Relaxed structures: I4/mmm Sr2ZnN2(001) on F-43m InAs(100)

5 cells of Sr2ZnN2(001) on 4 of InAs(100), with [120] along [01-1]; the film is strained by +0.2% and +0.2% in the plane and +0.1% along its normal. The learned potential PET-MAD placed the film on the substrate, for up to three pairs of terminations. DFT then relaxed up to 6 Å on each side of the interface, with the rest of the substrate held and the rest of the film rigid, and the same atoms of each slab alone.

The interface (32 As, 32 In, 40 N, 40 Sr and 20 Zn atoms), relaxed in r2SCAN+rVV10:
164
Lattice="0 8.6093 0 -8.6093 0 0 0 0 64" pbc="T T F"
As -2.156 0.004 6.715
As -6.461 4.309 6.715
In -2.152 1.643 8.646
In -6.458 2.656 8.632
In -6.457 5.948 8.646
In -2.154 6.961 8.632
As -8.605 2.158 10.086
As -4.31 2.157 10.084
As -4.301 6.463 10.086
As -0.005 6.462 10.084
In -8.585 0.006 11.633
In -4.329 0.006 11.633
In -4.281 4.311 11.633
In -0.025 4.31 11.633
As -6.457 0 13.145
As -2.152 0 13.145
As -6.457 4.305 13.145
As -2.152 4.305 13.145
In -6.457 2.152 14.667
In -2.152 2.152 14.667
In -6.457 6.457 14.667
In -2.152 6.457 14.667
As -4.305 2.152 16.189
As 0 2.152 16.189
As -4.305 6.457 16.189
As 0 6.457 16.189
In -4.305 0 17.711
In 0 0 17.711
In -4.305 4.305 17.711
In 0 4.305 17.711
As -6.457 0 19.233
As -2.152 0 19.233
As -6.457 4.305 19.233
As -2.152 4.305 19.233
In -6.457 2.152 20.755
In -2.152 2.152 20.755
In -6.457 6.457 20.755
In -2.152 6.457 20.755
As -4.305 2.152 22.277
As 0 2.152 22.277
As -4.305 6.457 22.277
As 0 6.457 22.277
In -4.305 0 23.799
In 0 0 23.799
In -4.305 4.305 23.799
In 0 4.305 23.799
As -6.457 0 25.321
As -2.152 0 25.321
As -6.457 4.305 25.321
As -2.152 4.305 25.321
In -2.139 2.142 26.82
In -6.46 2.169 26.837
In -6.46 6.434 26.885
In -2.156 6.465 26.869
As -4.277 2.291 28.323
As -0.001 2.194 28.352
As -4.292 6.372 28.445
As -0.012 6.336 28.457
In -4.67 0.068 29.579
In -8.145 8.596 29.669
In -3.342 4.266 29.883
In -0.502 4.193 30.057
As -6.359 0.395 31.434
As -1.885 3.083 32.266
Sr -2.679 0.321 33.831
Sr -7.604 2.065 33.773
Sr -4.496 3.991 33.841
Sr -0.783 5.757 33.802
Sr -6.043 7.321 33.989
N -1.621 3.005 34.063
N -6.947 4.767 34.24
N -5.045 1.404 34.332
N -3.456 6.446 34.252
N -0.051 8.229 34.279
Zn -1.697 3.061 35.91
Zn -5.104 1.355 36.124
Zn -6.929 4.739 36.054
Zn -3.417 6.456 36.063
Zn -0.034 8.232 36.084
N -1.711 3.047 37.706
N -5.152 1.319 37.941
N -6.88 4.752 37.878
N -3.419 6.48 37.888
N -8.598 8.213 37.906
Sr -2.579 0.44 38.045
Sr -7.712 2.166 38.041
Sr -4.312 3.915 38.043
Sr -0.838 5.648 38.041
Sr -6.014 7.349 38.055
Sr -5.152 1.32 40.392
Sr -1.708 3.042 40.392
Sr -6.873 4.764 40.392
Sr -3.43 6.486 40.392
Sr -8.595 8.208 40.392
N -2.569 0.459 40.588
N -7.734 2.181 40.588
N -4.291 3.903 40.588
N -0.847 5.625 40.588
N -6.013 7.347 40.588
Zn -2.569 0.459 42.415
Zn -7.734 2.181 42.415
Zn -4.291 3.903 42.415
Zn -0.847 5.625 42.415
Zn -6.013 7.347 42.415
N -2.569 0.459 44.242
N -7.734 2.181 44.242
N -4.291 3.903 44.242
N -0.847 5.625 44.242
N -6.013 7.347 44.242
Sr -5.152 1.32 44.439
Sr -1.708 3.042 44.439
Sr -6.873 4.764 44.439
Sr -3.43 6.486 44.439
Sr -8.595 8.208 44.439
Sr -2.569 0.459 46.787
Sr -7.734 2.181 46.787
Sr -4.291 3.903 46.787
Sr -0.847 5.625 46.787
Sr -6.013 7.347 46.787
N -5.152 1.32 46.983
N -1.708 3.042 46.983
N -6.873 4.764 46.983
N -3.43 6.486 46.983
N -8.595 8.208 46.983
Zn -5.152 1.32 48.81
Zn -1.708 3.042 48.81
Zn -6.873 4.764 48.81
Zn -3.43 6.486 48.81
Zn -8.595 8.208 48.81
N -5.152 1.32 50.637
N -1.708 3.042 50.637
N -6.873 4.764 50.637
N -3.43 6.486 50.637
N -8.595 8.208 50.637
Sr -2.569 0.459 50.834
Sr -7.734 2.181 50.834
Sr -4.291 3.903 50.834
Sr -0.847 5.625 50.834
Sr -6.013 7.347 50.834
Sr -5.155 1.319 53.174
Sr -1.712 3.041 53.174
Sr -6.877 4.763 53.174
Sr -3.433 6.485 53.174
Sr -8.599 8.207 53.174
N -2.571 0.457 53.357
N -7.736 2.179 53.357
N -4.293 3.901 53.357
N -0.849 5.622 53.357
N -6.015 7.344 53.357
Zn -2.567 0.458 55.181
Zn -7.732 2.18 55.181
Zn -4.289 3.901 55.181
Zn -0.845 5.623 55.181
Zn -6.011 7.345 55.181
N -2.564 0.456 57.001
N -7.729 2.178 57.001
N -4.286 3.899 57.001
N -0.842 5.621 57.001
N -6.008 7.343 57.001
Sr -5.145 1.319 57.286
Sr -1.701 3.04 57.286
Sr -6.867 4.762 57.286
Sr -3.423 6.484 57.286
Sr -8.588 8.206 57.286

The strained slab of I4/mmm Sr2ZnN2(001) alone (40 N, 40 Sr and 20 Zn atoms), relaxed in r2SCAN+rVV10:
100
Lattice="0 8.6093 0 -8.6093 0 0 0 0 38.4" pbc="T T F"
Sr -2.54 0.46 7.574
Sr -7.707 2.182 7.574
Sr -4.264 3.904 7.573
Sr -0.82 5.626 7.574
Sr -5.984 7.348 7.573
N -5.126 1.318 7.8
N -1.682 3.04 7.801
N -6.846 4.762 7.8
N -3.404 6.484 7.8
N -8.569 8.206 7.8
Zn -5.126 1.323 9.624
Zn -1.682 3.045 9.624
Zn -6.848 4.767 9.624
Zn -3.404 6.489 9.624
Zn -8.569 8.21 9.624
N -5.127 1.326 11.445
N -1.683 3.048 11.445
N -6.849 4.77 11.445
N -3.405 6.492 11.445
N -8.57 8.214 11.445
Sr -2.543 0.465 11.646
Sr -7.708 2.187 11.646
Sr -4.264 3.908 11.646
Sr -0.821 5.631 11.646
Sr -5.987 7.353 11.646
Sr -5.126 1.327 13.978
Sr -1.682 3.049 13.978
Sr -6.848 4.771 13.978
Sr -3.404 6.493 13.978
Sr -8.57 8.215 13.978
N -2.543 0.466 14.174
N -7.709 2.188 14.174
N -4.265 3.91 14.174
N -0.821 5.632 14.174
N -5.987 7.354 14.174
Zn -2.543 0.466 16.001
Zn -7.709 2.188 16.001
Zn -4.265 3.91 16.001
Zn -0.821 5.632 16.001
Zn -5.987 7.354 16.001
N -2.543 0.466 17.828
N -7.709 2.188 17.828
N -4.265 3.91 17.828
N -0.821 5.632 17.828
N -5.987 7.354 17.828
Sr -5.126 1.327 18.024
Sr -1.682 3.049 18.024
Sr -6.848 4.771 18.024
Sr -3.404 6.493 18.024
Sr -8.57 8.215 18.024
Sr -2.543 0.466 20.373
Sr -7.709 2.188 20.373
Sr -4.265 3.91 20.373
Sr -0.821 5.632 20.373
Sr -5.987 7.354 20.373
N -5.126 1.327 20.569
N -1.682 3.049 20.569
N -6.848 4.771 20.569
N -3.404 6.493 20.569
N -8.57 8.215 20.569
Zn -5.126 1.327 22.396
Zn -1.682 3.049 22.396
Zn -6.848 4.771 22.396
Zn -3.404 6.493 22.396
Zn -8.57 8.215 22.396
N -5.126 1.327 24.223
N -1.682 3.049 24.223
N -6.848 4.771 24.223
N -3.404 6.493 24.223
N -8.57 8.215 24.223
Sr -2.543 0.466 24.419
Sr -7.709 2.188 24.419
Sr -4.265 3.91 24.419
Sr -0.821 5.632 24.419
Sr -5.987 7.354 24.419
Sr -5.13 1.326 26.76
Sr -1.686 3.048 26.76
Sr -6.852 4.77 26.76
Sr -3.408 6.492 26.76
Sr -8.573 8.214 26.76
N -2.545 0.464 26.943
N -7.711 2.186 26.943
N -4.267 3.908 26.943
N -0.823 5.629 26.943
N -5.989 7.351 26.943
Zn -2.541 0.465 28.767
Zn -7.707 2.187 28.767
Zn -4.263 3.908 28.767
Zn -0.819 5.63 28.767
Zn -5.985 7.352 28.767
N -2.538 0.463 30.587
N -7.704 2.184 30.587
N -4.26 3.906 30.587
N -0.816 5.628 30.587
N -5.982 7.35 30.587
Sr -5.119 1.326 30.872
Sr -1.675 3.047 30.872
Sr -6.841 4.769 30.872
Sr -3.397 6.491 30.872
Sr -8.563 8.213 30.872
